Relaxed structures from a DFT study of the ligand transfer F* + Hacac → acac* + HF, which hands acac to a top Sc atom (originally bonded to 5 F) on ScF3(100) at its fivefold site

They can include metastable forms and reference structures, such as a clean host or a free molecule. Learned potentials proposed many of the starting structures, and made any amorphous part.

A slab (C5F90H8O2Sc30), relaxed in r2SCAN+rVV10 with the first 35 atoms held:
135
Lattice="12.7155 0 0 0 12.7155 0 0 0 27.5" pbc="T T F"
F 8.837 1.39 6.002
F 1.21 3.934 6.002
F 6.298 6.477 6
F 11.379 9.02 6.001
F 3.749 11.561 6.002
Sc 8.912 1.263 7.825
Sc 1.282 3.806 7.824
Sc 6.368 6.349 7.822
Sc 11.455 8.892 7.823
Sc 3.825 11.435 7.824
F 10.866 0.598 7.906
F 0.639 1.844 7.917
F 3.237 3.141 7.907
F 5.725 4.387 7.915
F 8.323 5.684 7.906
F 10.812 6.931 7.918
F 0.694 8.227 7.902
F 3.183 9.474 7.919
F 5.78 10.771 7.904
F 8.268 12.017 7.918
F 4.487 0.663 8.087
F 6.963 1.904 8.101
F 9.573 3.205 8.089
F 12.049 4.447 8.099
F 1.943 5.748 8.091
F 4.419 6.989 8.096
F 7.029 8.292 8.088
F 9.506 9.533 8.1
F 12.117 10.835 8.087
F 1.877 12.076 8.102
Sc 0.005 0.001 8.293
Sc 5.091 2.544 8.293
Sc 10.177 5.087 8.293
Sc 2.548 7.63 8.292
Sc 7.634 10.173 8.293
F 8.957 1.145 10.009
F 1.322 3.695 9.971
F 6.415 6.203 9.97
F 11.518 8.779 9.971
F 3.906 11.309 9.969
F 12.641 0.143 10.206
F 5.037 2.696 10.206
F 10.11 5.237 10.207
F 2.479 7.772 10.209
F 7.556 10.349 10.202
Sc 1.275 3.805 11.923
Sc 6.364 6.35 11.92
F 6.964 8.272 11.885
Sc 11.448 8.887 11.924
Sc 3.82 11.437 11.917
F 1.899 12.039 11.934
F 4.426 0.646 11.983
Sc 8.908 1.259 11.996
F 6.968 1.867 12.033
F 9.519 3.196 11.97
F 12.069 4.416 12.021
F 1.878 5.735 11.993
F 4.436 6.953 12.006
F 9.522 9.497 11.991
F 12.061 10.808 12
F 3.185 3.21 12.145
F 10.83 0.64 12.221
F 0.676 1.896 12.215
F 5.76 4.447 12.244
F 8.27 5.751 12.211
F 10.845 6.98 12.191
F 0.643 8.288 12.206
F 3.217 9.527 12.213
Sc 7.627 10.152 12.246
F 5.724 10.829 12.223
Sc 5.088 2.538 12.266
Sc 10.173 5.071 12.267
Sc 2.547 7.621 12.269
F 8.297 12.048 12.262
Sc 0.012 12.701 12.262
F 8.873 1.473 14.003
F 1.26 3.95 13.995
F 6.321 6.585 13.99
F 11.37 9.009 13.994
F 3.71 11.611 13.986
F 4.993 2.455 14.222
F 10.241 5.002 14.23
F 2.597 7.504 14.229
F 7.597 9.815 14.183
F 0.197 12.525 14.207
F 8.238 12.014 15.659
F 10.822 0.584 15.873
Sc 1.277 3.812 15.908
Sc 6.359 6.388 15.899
Sc 11.427 8.886 15.908
Sc 3.786 11.462 15.896
Sc 8.889 1.192 16.003
F 0.676 1.924 16.071
F 6.989 1.876 16.07
F 5.728 4.514 16.091
F 8.222 5.733 16.121
F 0.585 8.247 16.112
F 3.182 9.575 16.093
F 5.649 10.781 16.13
F 10.828 7.008 16.178
F 9.559 9.485 16.233
Sc 7.615 10.183 16.247
F 4.423 0.581 16.311
Sc 5.105 2.542 16.348
F 9.539 3.105 16.256
F 3.13 3.186 16.25
F 12.139 4.408 16.302
F 1.901 5.664 16.296
F 4.5 6.981 16.283
F 12.077 10.724 16.299
Sc 12.696 12.702 16.319
Sc 10.164 5.036 16.356
Sc 2.538 7.627 16.365
F 6.974 8.217 16.429
F 1.95 12.034 16.358
O 8.904 0.728 17.996
F 7.798 10.663 18.051
F 12.585 0.183 18.158
F 5.234 2.643 18.189
F 10.077 5.11 18.202
F 2.481 7.777 18.195
H 9.371 11.406 18.496
H 8.992 3.295 18.989
O 10.211 11.186 18.958
H 7.411 2.522 19.127
C 9.053 1.186 19.177
C 8.437 2.501 19.501
C 10.477 12.02 19.932
C 9.829 0.509 20.135
H 12.497 11.605 20.24
H 8.451 2.708 20.568
C 11.569 11.55 20.815
H 10.035 1.027 21.06
H 11.411 10.509 21.096
H 11.667 12.173 21.7

A slab (C5F90H8O2Sc30), relaxed in r2SCAN+rVV10 with the first 35 atoms held:
135
Lattice="12.7155 0 0 0 12.7155 0 0 0 27.5" pbc="T T F"
F 8.837 1.39 6.002
F 1.21 3.934 6.002
F 6.298 6.477 6
F 11.379 9.02 6.001
F 3.749 11.561 6.002
Sc 8.912 1.263 7.825
Sc 1.282 3.806 7.824
Sc 6.368 6.349 7.822
Sc 11.455 8.892 7.823
Sc 3.825 11.435 7.824
F 10.866 0.598 7.906
F 0.639 1.844 7.917
F 3.237 3.141 7.907
F 5.725 4.387 7.915
F 8.323 5.684 7.906
F 10.812 6.931 7.918
F 0.694 8.227 7.902
F 3.183 9.474 7.919
F 5.78 10.771 7.904
F 8.268 12.017 7.918
F 4.487 0.663 8.087
F 6.963 1.904 8.101
F 9.573 3.205 8.089
F 12.049 4.447 8.099
F 1.943 5.748 8.091
F 4.419 6.989 8.096
F 7.029 8.292 8.088
F 9.506 9.533 8.1
F 12.117 10.835 8.087
F 1.877 12.076 8.102
Sc 0.005 0.001 8.293
Sc 5.091 2.544 8.293
Sc 10.177 5.087 8.293
Sc 2.548 7.63 8.292
Sc 7.634 10.173 8.293
F 8.951 1.148 10.01
F 1.32 3.698 9.968
F 6.417 6.203 9.968
F 11.524 8.776 9.969
F 3.906 11.313 9.974
F 12.649 0.137 10.206
F 5.045 2.693 10.207
F 10.107 5.24 10.207
F 2.473 7.768 10.209
F 7.55 10.353 10.202
Sc 1.274 3.805 11.92
Sc 6.364 6.352 11.917
F 6.971 8.273 11.883
Sc 11.45 8.887 11.92
Sc 3.823 11.438 11.925
F 1.904 12.048 11.948
F 4.437 0.643 11.99
Sc 8.91 1.26 11.999
F 9.525 3.195 11.971
F 12.07 4.424 12.014
F 1.884 5.732 12.003
F 4.438 6.958 11.999
F 9.527 9.506 11.974
F 12.074 10.805 12.002
F 6.973 1.876 12.055
F 3.182 3.205 12.132
F 10.83 0.632 12.207
F 0.669 1.898 12.209
F 5.754 4.452 12.243
F 8.268 5.745 12.213
F 10.838 6.983 12.193
F 0.641 8.281 12.215
F 3.212 9.528 12.206
Sc 7.631 10.153 12.245
F 5.724 10.821 12.235
Sc 5.087 2.541 12.263
Sc 10.173 5.072 12.265
Sc 2.548 7.622 12.269
F 8.291 12.052 12.262
Sc 0.014 12.701 12.265
F 8.907 1.462 14.008
F 1.25 3.935 13.991
F 6.322 6.596 13.986
F 11.357 9.018 13.99
F 3.706 11.6 13.996
F 4.964 2.468 14.216
F 10.247 4.995 14.227
F 2.613 7.517 14.229
F 7.636 9.815 14.183
F 0.171 12.539 14.215
F 8.258 12.014 15.678
F 10.813 0.582 15.943
Sc 1.274 3.81 15.904
Sc 6.366 6.392 15.893
Sc 11.441 8.879 15.899
Sc 3.805 11.463 15.908
Sc 8.888 1.198 16.01
F 6.981 1.892 16.022
F 0.675 1.923 16.095
F 5.731 4.518 16.068
F 8.229 5.738 16.113
F 0.599 8.25 16.106
F 3.199 9.577 16.127
F 5.675 10.79 16.086
F 3.126 3.187 16.242
F 10.844 7.001 16.16
F 4.432 0.59 16.306
Sc 5.105 2.552 16.332
F 9.536 3.109 16.26
F 12.137 4.402 16.309
F 1.902 5.665 16.272
F 4.51 6.983 16.283
F 9.577 9.467 16.276
Sc 7.645 10.176 16.252
F 12.082 10.716 16.302
Sc 12.704 12.695 16.335
Sc 10.165 5.038 16.351
Sc 2.55 7.625 16.366
F 6.987 8.216 16.426
F 1.962 12.039 16.361
O 8.686 0.83 18.02
F 7.687 10.686 18.052
F 12.563 0.165 18.169
F 5.19 2.694 18.178
F 10.089 5.119 18.198
F 2.489 7.729 18.198
H 7.021 12.306 18.51
H 10.108 3.02 18.982
O 6.228 12.652 18.976
H 10.94 1.461 19.097
C 8.824 1.353 19.175
C 10.103 2.046 19.485
C 6.535 0.776 19.934
C 7.782 1.34 20.12
H 4.625 1.571 20.23
H 10.224 2.22 20.553
C 5.391 1.072 20.828
H 7.93 1.911 21.025
H 4.965 0.143 21.209
H 5.68 1.719 21.651

A slab (C5F90H8O2Sc30), relaxed in r2SCAN+rVV10 with the first 35 atoms held:
135
Lattice="12.7155 0 0 0 12.7155 0 0 0 27.5" pbc="T T F"
F 8.837 1.39 6.002
F 1.21 3.934 6.002
F 6.298 6.477 6
F 11.379 9.02 6.001
F 3.749 11.561 6.002
Sc 8.912 1.263 7.825
Sc 1.282 3.806 7.824
Sc 6.368 6.349 7.822
Sc 11.455 8.892 7.823
Sc 3.825 11.435 7.824
F 10.866 0.598 7.906
F 0.639 1.844 7.917
F 3.237 3.141 7.907
F 5.725 4.387 7.915
F 8.323 5.684 7.906
F 10.812 6.931 7.918
F 0.694 8.227 7.902
F 3.183 9.474 7.919
F 5.78 10.771 7.904
F 8.268 12.017 7.918
F 4.487 0.663 8.087
F 6.963 1.904 8.101
F 9.573 3.205 8.089
F 12.049 4.447 8.099
F 1.943 5.748 8.091
F 4.419 6.989 8.096
F 7.029 8.292 8.088
F 9.506 9.533 8.1
F 12.117 10.835 8.087
F 1.877 12.076 8.102
Sc 0.005 0.001 8.293
Sc 5.091 2.544 8.293
Sc 10.177 5.087 8.293
Sc 2.548 7.63 8.292
Sc 7.634 10.173 8.293
F 8.976 1.218 10.013
F 1.328 3.712 9.967
F 6.435 6.256 9.977
F 11.541 8.842 9.97
F 3.907 11.327 9.971
F 12.639 0.103 10.21
F 5.029 2.664 10.206
F 10.069 5.145 10.207
F 2.465 7.754 10.21
F 7.532 10.252 10.207
Sc 1.279 3.81 11.919
Sc 6.365 6.353 11.93
Sc 11.453 8.898 11.923
Sc 3.825 11.438 11.921
F 4.417 0.65 12.026
Sc 8.913 1.264 12.004
F 12.063 4.395 12.012
F 1.858 5.744 12.027
F 4.433 6.945 11.997
F 10.875 6.979 12.023
F 9.523 9.485 12.009
F 1.897 12.025 11.951
F 6.975 1.874 12.051
F 3.194 3.235 12.142
F 6.955 8.279 12.05
F 12.042 10.82 12.095
F 8.321 12.045 12.095
F 10.849 0.685 12.211
F 0.706 1.892 12.175
F 9.505 3.206 12.167
F 5.777 4.441 12.177
F 8.281 5.773 12.216
F 0.654 8.32 12.223
F 3.238 9.52 12.183
F 5.733 10.849 12.227
Sc 5.091 2.543 12.266
Sc 10.183 5.097 12.257
Sc 2.55 7.627 12.272
Sc 7.637 10.172 12.272
Sc 0.019 12.712 12.273
F 8.815 1.187 14.019
F 1.237 3.899 13.994
F 6.271 6.451 14.005
F 11.32 8.862 14.003
F 3.696 11.552 13.99
F 5.002 2.522 14.221
F 10.359 5.312 14.203
F 2.626 7.527 14.233
F 7.696 10.103 14.236
F 0.191 12.606 14.227
F 9.579 3.223 15.731
Sc 1.287 3.811 15.908
Sc 6.365 6.376 15.919
Sc 11.433 8.878 15.919
Sc 3.8 11.454 15.902
F 10.832 0.628 15.961
Sc 8.934 1.327 16.029
F 6.997 1.924 16.047
F 8.25 5.764 16.126
F 0.596 8.245 16.101
F 3.198 9.57 16.144
F 5.67 10.82 16.147
F 4.429 0.589 16.224
F 0.679 1.94 16.181
F 3.142 3.2 16.219
F 5.744 4.508 16.202
F 12.088 10.723 16.233
F 8.292 12.123 16.216
Sc 5.107 2.54 16.346
F 12.157 4.454 16.28
Sc 10.192 5.066 16.277
F 1.918 5.663 16.263
F 4.512 6.982 16.312
F 6.989 8.229 16.258
F 9.587 9.513 16.285
Sc 12.71 12.704 16.349
F 10.838 7.034 16.409
Sc 2.551 7.624 16.372
Sc 7.635 10.206 16.366
F 1.964 12.044 16.368
O 8.992 1.744 18.038
F 9.947 4.649 18.086
F 12.532 0.053 18.187
F 5.092 2.501 18.199
F 2.464 7.704 18.206
F 7.582 10.234 18.214
H 8.433 3.757 18.522
O 7.591 3.965 18.984
H 8.849 11.874 19.024
C 8.798 1.264 19.203
H 10.438 12.642 19.154
C 9.413 12.666 19.531
C 7.327 3.119 19.95
C 7.977 1.915 20.143
H 5.342 3.7 20.252
H 9.398 12.462 20.6
C 6.249 3.591 20.849
H 7.754 1.382 21.055
H 6.504 4.574 21.252
H 6.065 2.892 21.659

A slab (C5F89H7O2Sc30), relaxed in r2SCAN+rVV10 with the first 35 atoms held:
133
Lattice="12.7155 0 0 0 12.7155 0 0 0 27.5" pbc="T T F"
F 8.837 1.39 6.002
F 1.21 3.934 6.002
F 6.298 6.477 6
F 11.379 9.02 6.001
F 3.749 11.561 6.002
Sc 8.912 1.263 7.825
Sc 1.282 3.806 7.824
Sc 6.368 6.349 7.822
Sc 11.455 8.892 7.823
Sc 3.825 11.435 7.824
F 10.866 0.598 7.906
F 0.639 1.844 7.917
F 3.237 3.141 7.907
F 5.725 4.387 7.915
F 8.323 5.684 7.906
F 10.812 6.931 7.918
F 0.694 8.227 7.902
F 3.183 9.474 7.919
F 5.78 10.771 7.904
F 8.268 12.017 7.918
F 4.487 0.663 8.087
F 6.963 1.904 8.101
F 9.573 3.205 8.089
F 12.049 4.447 8.099
F 1.943 5.748 8.091
F 4.419 6.989 8.096
F 7.029 8.292 8.088
F 9.506 9.533 8.1
F 12.117 10.835 8.087
F 1.877 12.076 8.102
Sc 0.005 0.001 8.293
Sc 5.091 2.544 8.293
Sc 10.177 5.087 8.293
Sc 2.548 7.63 8.292
Sc 7.634 10.173 8.293
F 8.942 1.146 10.004
F 1.31 3.702 9.972
F 6.413 6.2 9.968
F 11.519 8.78 9.971
F 3.9 11.307 9.967
F 12.664 0.132 10.206
F 5.057 2.7 10.206
F 10.117 5.237 10.208
F 2.475 7.77 10.209
F 7.563 10.349 10.204
Sc 1.275 3.805 11.926
Sc 6.366 6.351 11.917
F 6.995 8.266 11.873
Sc 11.452 8.886 11.923
Sc 3.825 11.439 11.915
F 4.459 0.639 11.967
Sc 8.911 1.259 11.992
F 9.544 3.191 11.961
F 12.079 4.442 12.039
F 1.903 5.728 12.005
F 4.447 6.978 12.001
F 9.535 9.525 11.998
F 12.095 10.795 12.005
F 1.914 12.067 11.967
F 6.979 1.893 12.067
F 3.177 3.186 12.111
F 10.824 0.61 12.18
F 0.651 1.904 12.218
F 8.262 5.726 12.209
F 10.821 6.989 12.186
F 0.637 8.262 12.217
F 3.195 9.538 12.213
Sc 7.631 10.152 12.245
F 5.721 10.8 12.217
Sc 5.087 2.541 12.261
F 5.737 4.459 12.253
Sc 10.173 5.072 12.271
Sc 2.551 7.622 12.269
F 8.271 12.055 12.264
Sc 0.013 12.701 12.268
F 8.941 1.468 13.991
F 1.289 3.934 14.003
F 6.335 6.612 13.985
F 11.361 9.003 13.996
F 3.754 11.616 13.983
F 4.928 2.465 14.212
F 10.239 5.021 14.233
F 2.622 7.513 14.23
F 7.593 9.786 14.191
F 0.14 12.54 14.216
F 8.271 11.996 15.544
F 6.975 1.88 15.946
Sc 1.285 3.808 15.918
Sc 6.38 6.41 15.893
Sc 11.445 8.873 15.906
Sc 3.809 11.469 15.891
F 10.806 0.572 15.997
Sc 8.883 1.192 15.992
F 0.678 1.924 16.086
F 5.736 4.531 16.058
F 8.233 5.753 16.133
F 0.605 8.243 16.106
F 3.218 9.577 16.101
F 5.684 10.8 16.134
F 9.531 3.109 16.219
F 10.839 7.005 16.197
Sc 7.659 10.216 16.219
F 4.437 0.586 16.327
Sc 5.116 2.555 16.321
F 3.137 3.189 16.291
F 12.148 4.412 16.302
F 1.916 5.667 16.293
F 4.523 6.992 16.295
F 9.574 9.482 16.277
F 12.081 10.707 16.31
F 1.965 12.031 16.308
Sc 12.705 12.694 16.349
Sc 10.167 5.023 16.371
Sc 2.56 7.627 16.363
F 6.993 8.244 16.433
O 8.604 0.729 17.928
O 7.725 10.758 18.107
F 12.666 0.119 18.18
F 5.321 2.639 18.16
F 10.068 5.094 18.21
F 2.53 7.781 18.195
C 8.157 0.8 19.111
C 7.451 11.12 19.308
H 7.257 2.663 19.413
H 9.021 2.724 19.453
H 5.975 9.651 19.733
C 8.154 2.141 19.766
C 7.639 12.403 19.804
H 7.598 9.221 20.242
C 6.886 10.048 20.187
H 7.334 12.573 20.827
H 8.103 2.074 20.851
H 6.665 10.403 21.191
